Relaxed crystal structures

Hf3Pt2C2 (R-3m), relaxed in r2SCAN:
{"group": "R-3m", "cell": {"a": 3.249, "c": 34.418}, "sites": [["Hf", "3a", 0, 0, 0], ["Hf", "6c", 0, 0, 0.4099], ["C", "6c", 0, 0, 0.2932], ["Pt", "6c", 0, 0, 0.1351]]}

Hf6PtC4Cl3 (C2/m), relaxed in r2SCAN:
{"group": "C2/m", "cell": {"a": 11.665, "b": 6.733, "c": 11.531, "beta": 96.77}, "sites": [["Hf", "2a", 0, 0, 0], ["Hf", "2b", 0, 0.5, 0], ["Hf", "4e", 0.25, 0.25, 0], ["Hf", "4i", 0.1883, 0, 0.2212], ["Hf", "4i", 0.6918, 0, 0.2157], ["Hf", "8j", 0.4448, 0.2573, 0.2217], ["C", "4i", 0.8465, 0, 0.1195], ["C", "4i", 0.3472, 0, 0.1232], ["C", "8j", 0.0979, 0.2511, 0.1198], ["Cl", "4i", 0.5464, 0, 0.3719], ["Cl", "8j", 0.293, 0.2505, 0.3717], ["Pt", "4i", 0.0403, 0, 0.3882]]}

Hf3C2P2 (P-3m1), relaxed in r2SCAN:
{"group": "P-3m1", "cell": {"a": 3.369, "c": 10.651}, "sites": [["Hf", "1a", 0, 0, 0], ["Hf", "2d", "1/3", "2/3", 0.2401], ["C", "2d", "2/3", "1/3", 0.1273], ["P", "2c", 0, 0, 0.4036]]}

AgHf8C4Br8 (P-3m1), relaxed in PBEsol:
{"group": "P-3m1", "cell": {"a": 6.867, "c": 10.227}, "sites": [["C", "1a", 0, 0, 0], ["C", "3e", 0.5, 0, 0], ["Hf", "2d", "2/3", "1/3", 0.1086], ["Hf", "6i", 0.166, 0.834, 0.1116], ["Br", "2d", "1/3", "2/3", 0.3], ["Br", "6i", 0.833, 0.167, 0.3026], ["Ag", "1b", 0, 0, 0.5]]}

PdHf8C4Br8 (P3m1), relaxed in PBEsol:
{"group": "P3m1", "cell": {"a": 6.867, "c": 10.158}, "sites": [["C", "1a", 0, 0, 0], ["C", "3d", 0.5001, 0.4999, 0.0007], ["Hf", "1c", "2/3", "1/3", 0.1143], ["Hf", "3d", 0.1673, 0.8327, 0.1128], ["Hf", "1b", "1/3", "2/3", 0.8873], ["Hf", "3d", 0.8337, 0.1663, 0.8883], ["Br", "1b", "1/3", "2/3", 0.303], ["Br", "3d", 0.837, 0.163, 0.3032], ["Br", "1c", "2/3", "1/3", 0.7006], ["Br", "3d", 0.1665, 0.8335, 0.6989], ["Pd", "1c", "2/3", "1/3", 0.4624]]}

AuHf8C4SeBr7 (P3m1), relaxed in PBEsol:
{"group": "P3m1", "cell": {"a": 6.88, "c": 10.454}, "sites": [["C", "1a", 0, 0, 0], ["C", "3d", 0.4994, 0.5006, 0.0001], ["Hf", "1c", "2/3", "1/3", 0.1068], ["Hf", "3d", 0.1678, 0.8322, 0.108], ["Hf", "1b", "1/3", "2/3", 0.8885], ["Hf", "3d", 0.8329, 0.1671, 0.8882], ["Br", "1b", "1/3", "2/3", 0.2932], ["Br", "3d", 0.8338, 0.1662, 0.2934], ["Se", "1c", "2/3", "1/3", 0.7195], ["Br", "3d", 0.1667, 0.8333, 0.7068], ["Au", "1c", "2/3", "1/3", 0.4912]]}

AuHf8C4PBr7 (Cm), relaxed in r2SCAN:
{"group": "Cm", "cell": {"a": 12.026, "b": 6.934, "c": 10.9, "beta": 79.56}, "sites": [["C", "2a", 0, 0, 0], ["C", "2a", 0.5009, 0, 0.0006], ["C", "4b", 0.2503, 0.2513, -0.0004], ["Hf", "2a", 0.1526, 0, 0.1127], ["Hf", "2a", 0.6491, 0, 0.1108], ["Hf", "4b", 0.3963, 0.2445, 0.1139], ["Hf", "2a", 0.3524, 0, 0.8953], ["Hf", "2a", 0.8509, 0, 0.895], ["Hf", "4b", 0.6001, 0.2476, 0.8958], ["P", "2a", 0.2897, 0, 0.2661], ["Br", "2a", 0.7858, 0, 0.2888], ["Br", "4b", 0.5367, 0.2496, 0.2884], ["Br", "2a", 0.2138, 0, 0.7151], ["Br", "2a", 0.7138, 0, 0.7133], ["Br", "4b", 0.4641, 0.2499, 0.7138], ["Au", "2a", 0.2543, 0, 0.4754]]}

AuHf30C15PBr29 (Cm), relaxed in r2SCAN:
{"group": "Cm", "cell": {"a": 18.011, "b": 17.337, "c": 10.385, "beta": 87.19}, "sites": [["C", "2a", 0, 0, 0], ["C", "4b", 0.0007, 0.1998, 0.0013], ["C", "4b", 0.0006, 0.3998, 0.0011], ["C", "2a", 0.3351, 0, -0.0016], ["C", "4b", 0.3345, 0.2008, 0.0004], ["C", "4b", 0.3339, 0.4001, 0.0011], ["C", "2a", 0.667, 0, 0.001], ["C", "4b", 0.6676, 0.1999, 0.0009], ["C", "4b", 0.6675, 0.3994, -0.0026], ["Hf", "2a", 0.1121, 0, 0.1125], ["Hf", "4b", 0.1091, 0.2, 0.1117], ["Hf", "4b", 0.1086, 0.3999, 0.1115], ["Hf", "2a", 0.4419, 0, 0.1118], ["Hf", "4b", 0.4418, 0.2002, 0.1118], ["Hf", "4b", 0.4423, 0.4006, 0.1117], ["Hf", "2a", 0.7751, 0, 0.1115], ["Hf", "4b", 0.7755, 0.2002, 0.1116], ["Hf", "4b", 0.7739, 0.4024, 0.1148], ["Hf", "2a", 0.2273, 0, 0.8901], ["Hf", "4b", 0.2267, 0.2002, 0.8902], ["Hf", "4b", 0.226, 0.4, 0.8906], ["Hf", "2a", 0.559, 0, 0.8907], ["Hf", "4b", 0.5594, 0.2002, 0.8908], ["Hf", "4b", 0.5587, 0.399, 0.8913], ["Hf", "2a", 0.8916, 0, 0.8901], ["Hf", "4b", 0.8933, 0.1987, 0.8904], ["Hf", "4b", 0.8927, 0.3994, 0.8907], ["P", "2a", 0.2162, 0, 0.2712], ["Br", "4b", 0.2146, 0.2006, 0.2975], ["Br", "4b", 0.2145, 0.4002, 0.2979], ["Br", "2a", 0.5481, 0, 0.2978], ["Br", "4b", 0.5482, 0.2001, 0.2978], ["Br", "4b", 0.5474, 0.3997, 0.2962], ["Br", "2a", 0.881, 0, 0.2979], ["Br", "4b", 0.8812, 0.1999, 0.2979], ["Br", "4b", 0.882, 0.3997, 0.2975], ["Br", "2a", 0.1198, 0, 0.7059], ["Br", "4b", 0.1204, 0.1999, 0.7036], ["Br", "4b", 0.12, 0.3999, 0.7042], ["Br", "2a", 0.4534, 0, 0.7043], ["Br", "4b", 0.4537, 0.2003, 0.704], ["Br", "4b", 0.4538, 0.4003, 0.703], ["Br", "2a", 0.7864, 0, 0.7031], ["Br", "4b", 0.7871, 0.1997, 0.7037], ["Br", "4b", 0.7873, 0.3997, 0.7036], ["Au", "2a", 0.184, 0, 0.4814]]}

AuHf30SbC15Br29 (Cm), relaxed in r2SCAN:
{"group": "Cm", "cell": {"a": 18.042, "b": 17.366, "c": 11.041, "beta": 88.15}, "sites": [["C", "2a", 0, 0, 0], ["C", "4b", 0.0008, 0.1997, 0.001], ["C", "4b", 0.0008, 0.3998, 0.0012], ["C", "2a", 0.3346, 0, 0.0021], ["C", "4b", 0.3345, 0.2008, 0.001], ["C", "4b", 0.334, 0.4002, 0.0005], ["C", "2a", 0.667, 0, 0.0005], ["C", "4b", 0.6676, 0.1998, 0.0006], ["C", "4b", 0.6676, 0.3995, 0.0001], ["Hf", "2a", 0.1111, 0, 0.1063], ["Hf", "4b", 0.1101, 0.2003, 0.1052], ["Hf", "4b", 0.1099, 0.4, 0.1046], ["Hf", "2a", 0.4434, 0, 0.1058], ["Hf", "4b", 0.4433, 0.2004, 0.105], ["Hf", "4b", 0.4434, 0.4006, 0.1047], ["Hf", "2a", 0.7762, 0, 0.104], ["Hf", "4b", 0.7766, 0.1999, 0.1046], ["Hf", "4b", 0.776, 0.4002, 0.1093], ["Hf", "2a", 0.2261, 0, 0.9006], ["Hf", "4b", 0.2254, 0.1999, 0.8977], ["Hf", "4b", 0.2248, 0.4001, 0.8969], ["Hf", "2a", 0.5579, 0, 0.8976], ["Hf", "4b", 0.5584, 0.2002, 0.8976], ["Hf", "4b", 0.5579, 0.399, 0.8982], ["Hf", "2a", 0.8909, 0, 0.8967], ["Hf", "4b", 0.8921, 0.199, 0.8973], ["Hf", "4b", 0.8915, 0.3997, 0.8985], ["Sb", "2a", 0.2183, 0, 0.2913], ["Br", "4b", 0.2175, 0.2034, 0.2793], ["Br", "4b", 0.2174, 0.4008, 0.2791], ["Br", "2a", 0.5514, 0, 0.2796], ["Br", "4b", 0.5515, 0.2001, 0.2795], ["Br", "4b", 0.5486, 0.3987, 0.2781], ["Br", "2a", 0.8836, 0, 0.2791], ["Br", "4b", 0.8837, 0.1998, 0.2794], ["Br", "4b", 0.8874, 0.3983, 0.2794], ["Br", "2a", 0.1176, 0, 0.7238], ["Br", "4b", 0.1177, 0.1999, 0.7223], ["Br", "4b", 0.1171, 0.4, 0.7224], ["Br", "2a", 0.4503, 0, 0.7233], ["Br", "4b", 0.4507, 0.2, 0.7228], ["Br", "4b", 0.4513, 0.4002, 0.7215], ["Br", "2a", 0.7838, 0, 0.7211], ["Br", "4b", 0.7843, 0.2, 0.7222], ["Br", "4b", 0.7843, 0.4002, 0.7237], ["Au", "2a", 0.174, 0, 0.5081]]}

AuHf30SbC15TeBr28 (Cm), relaxed in r2SCAN:
{"group": "Cm", "cell": {"a": 18.051, "b": 17.368, "c": 11.728, "beta": 80.17}, "sites": [["C", "2a", 0, 0, 0], ["C", "4b", 0.0003, 0.2, 0.0009], ["C", "4b", 0.0005, 0.3998, 0.0011], ["C", "2a", 0.3343, 0, 0.0002], ["C", "4b", 0.3342, 0.2005, 0.0004], ["C", "4b", 0.3338, 0.4, 0.0008], ["C", "2a", 0.667, 0, 0.0009], ["C", "4b", 0.6673, 0.1998, 0.0008], ["C", "4b", 0.6674, 0.3996, -0.0003], ["Hf", "2a", 0.1019, 0, 0.1018], ["Hf", "4b", 0.1005, 0.1999, 0.0999], ["Hf", "4b", 0.1007, 0.3999, 0.1001], ["Hf", "2a", 0.4342, 0, 0.1008], ["Hf", "4b", 0.4333, 0.1993, 0.1004], ["Hf", "4b", 0.4346, 0.4003, 0.0997], ["Hf", "2a", 0.7675, 0, 0.0995], ["Hf", "4b", 0.7672, 0.2005, 0.0999], ["Hf", "4b", 0.7663, 0.4015, 0.1033], ["Hf", "2a", 0.2335, 0, 0.8999], ["Hf", "4b", 0.234, 0.1999, 0.9015], ["Hf", "4b", 0.2336, 0.3999, 0.9017], ["Hf", "2a", 0.5666, 0, 0.9023], ["Hf", "4b", 0.567, 0.2003, 0.9021], ["Hf", "4b", 0.5676, 0.4009, 0.8989], ["Hf", "2a", 0.8998, 0, 0.9008], ["Hf", "4b", 0.9009, 0.199, 0.9016], ["Hf", "4b", 0.9, 0.3998, 0.902], ["Sb", "2a", 0.1914, 0, 0.2792], ["Br", "4b", 0.193, 0.2027, 0.266], ["Br", "4b", 0.1932, 0.4007, 0.2666], ["Br", "2a", 0.5269, 0, 0.2673], ["Br", "4b", 0.527, 0.2001, 0.2668], ["Br", "4b", 0.5244, 0.3986, 0.2654], ["Br", "2a", 0.8597, 0, 0.2665], ["Br", "4b", 0.8594, 0.2001, 0.2667], ["Br", "4b", 0.8622, 0.3989, 0.2668], ["Te", "2a", 0.1431, 0, 0.7211], ["Br", "4b", 0.1413, 0.2027, 0.7352], ["Br", "4b", 0.141, 0.4006, 0.7352], ["Br", "2a", 0.4746, 0, 0.7353], ["Br", "4b", 0.4749, 0.2001, 0.735], ["Br", "4b", 0.4724, 0.399, 0.7343], ["Br", "2a", 0.8073, 0, 0.7341], ["Br", "4b", 0.8076, 0.1999, 0.7347], ["Br", "4b", 0.8102, 0.3986, 0.7353], ["Au", "2a", 0.167, 0, 0.4978]]}

AuHf30SnC15TeBr28 (Cm), relaxed in r2SCAN:
{"group": "Cm", "cell": {"a": 18.031, "b": 17.346, "c": 11.9, "beta": 80.31}, "sites": [["C", "2a", 0, 0, 0], ["C", "4b", -0.0002, 0.2003, 0.0018], ["C", "4b", 0.0003, 0.3998, 0.002], ["C", "2a", 0.334, 0, -0.0004], ["C", "4b", 0.3339, 0.2002, 0.0009], ["C", "4b", 0.3336, 0.3997, 0.0023], ["C", "2a", 0.667, 0, 0.0024], ["C", "4b", 0.667, 0.1999, 0.0019], ["C", "4b", 0.6671, 0.3998, -0.0007], ["Hf", "2a", 0.1019, 0, 0.0981], ["Hf", "4b", 0.1004, 0.1998, 0.0987], ["Hf", "4b", 0.1007, 0.4001, 0.0999], ["Hf", "2a", 0.4342, 0, 0.0996], ["Hf", "4b", 0.4326, 0.1987, 0.0998], ["Hf", "4b", 0.4351, 0.4005, 0.0993], ["Hf", "2a", 0.7676, 0, 0.0995], ["Hf", "4b", 0.767, 0.2013, 0.0996], ["Hf", "4b", 0.7664, 0.4017, 0.0995], ["Hf", "2a", 0.233, 0, 0.8998], ["Hf", "4b", 0.2336, 0.1999, 0.9031], ["Hf", "4b", 0.2331, 0.3999, 0.9046], ["Hf", "2a", 0.5665, 0, 0.9047], ["Hf", "4b", 0.5667, 0.2001, 0.9046], ["Hf", "4b", 0.5672, 0.401, 0.9002], ["Hf", "2a", 0.8999, 0, 0.9036], ["Hf", "4b", 0.9002, 0.1996, 0.9043], ["Hf", "4b", 0.8997, 0.4001, 0.9034], ["Sn", "2a", 0.1901, 0, 0.2857], ["Br", "4b", 0.1929, 0.2003, 0.2634], ["Br", "4b", 0.1935, 0.4002, 0.264], ["Br", "2a", 0.5267, 0, 0.2645], ["Br", "4b", 0.527, 0.2003, 0.2637], ["Br", "4b", 0.5264, 0.3994, 0.2626], ["Br", "2a", 0.8605, 0, 0.2639], ["Br", "4b", 0.8597, 0.2004, 0.2638], ["Br", "4b", 0.8607, 0.4002, 0.2638], ["Te", "2a", 0.1422, 0, 0.7236], ["Br", "4b", 0.1406, 0.2029, 0.7397], ["Br", "4b", 0.1406, 0.4007, 0.7402], ["Br", "2a", 0.4745, 0, 0.7395], ["Br", "4b", 0.4743, 0.2002, 0.7397], ["Br", "4b", 0.4713, 0.3989, 0.7394], ["Br", "2a", 0.8067, 0, 0.7397], ["Br", "4b", 0.807, 0.1998, 0.7395], ["Br", "4b", 0.8097, 0.3984, 0.7387], ["Au", "2a", 0.166, 0, 0.5007]]}

AuHf30SbC15TeBr28 (Cm), relaxed in r2SCAN:
{"group": "Cm", "cell": {"a": 17.989, "b": 17.315, "c": 12.77, "beta": 89.68}, "sites": [["C", "2a", 0, 0, 0], ["C", "4b", -0.0012, 0.2001, -0.0007], ["C", "4b", -0.0015, 0.4, -0.0013], ["C", "2a", 0.3321, 0, -0.0037], ["C", "4b", 0.3316, 0.1995, -0.001], ["C", "4b", 0.3322, 0.4, -0.0001], ["C", "2a", 0.6658, 0, -0.0009], ["C", "4b", 0.6653, 0.2, -0.0009], ["C", "4b", 0.6654, 0.3997, -0.0034], ["Hf", "2a", 0.1142, 0, 0.09], ["Hf", "4b", 0.1098, 0.1999, 0.0886], ["Hf", "4b", 0.1092, 0.4005, 0.0884], ["Hf", "2a", 0.4424, 0, 0.0878], ["Hf", "4b", 0.4419, 0.1991, 0.0884], ["Hf", "4b", 0.4437, 0.4002, 0.0895], ["Hf", "2a", 0.7769, 0, 0.0896], ["Hf", "4b", 0.7759, 0.2003, 0.0893], ["Hf", "4b", 0.7745, 0.4036, 0.0892], ["Hf", "2a", 0.2212, 0, 0.9047], ["Hf", "4b", 0.2219, 0.2, 0.9083], ["Hf", "4b", 0.2212, 0.4, 0.9095], ["Hf", "2a", 0.5522, 0, 0.9052], ["Hf", "4b", 0.5546, 0.2001, 0.9087], ["Hf", "4b", 0.5546, 0.4005, 0.9088], ["Hf", "2a", 0.8882, 0, 0.91], ["Hf", "4b", 0.8881, 0.2, 0.9094], ["Hf", "4b", 0.8888, 0.4017, 0.9044], ["Au", "2a", 0.2203, 0, 0.256], ["Br", "4b", 0.2198, 0.1986, 0.2396], ["Br", "4b", 0.2197, 0.3999, 0.2404], ["Br", "2a", 0.5527, 0, 0.2393], ["Br", "4b", 0.553, 0.1998, 0.2393], ["Br", "4b", 0.5548, 0.4004, 0.2399], ["Br", "2a", 0.8872, 0, 0.2409], ["Br", "4b", 0.8867, 0.2004, 0.24], ["Br", "4b", 0.8855, 0.4011, 0.2391], ["Br", "2a", 0.1099, 0, 0.7571], ["Br", "4b", 0.1105, 0.1999, 0.758], ["Br", "4b", 0.1133, 0.3984, 0.7585], ["Te", "2a", 0.4443, 0, 0.7405], ["Br", "4b", 0.4445, 0.2031, 0.7583], ["Br", "4b", 0.444, 0.4007, 0.7586], ["Br", "2a", 0.7781, 0, 0.759], ["Br", "4b", 0.7782, 0.1998, 0.758], ["Br", "4b", 0.7752, 0.3984, 0.757], ["Sb", "2a", 0.2178, 0, 0.4663]]}
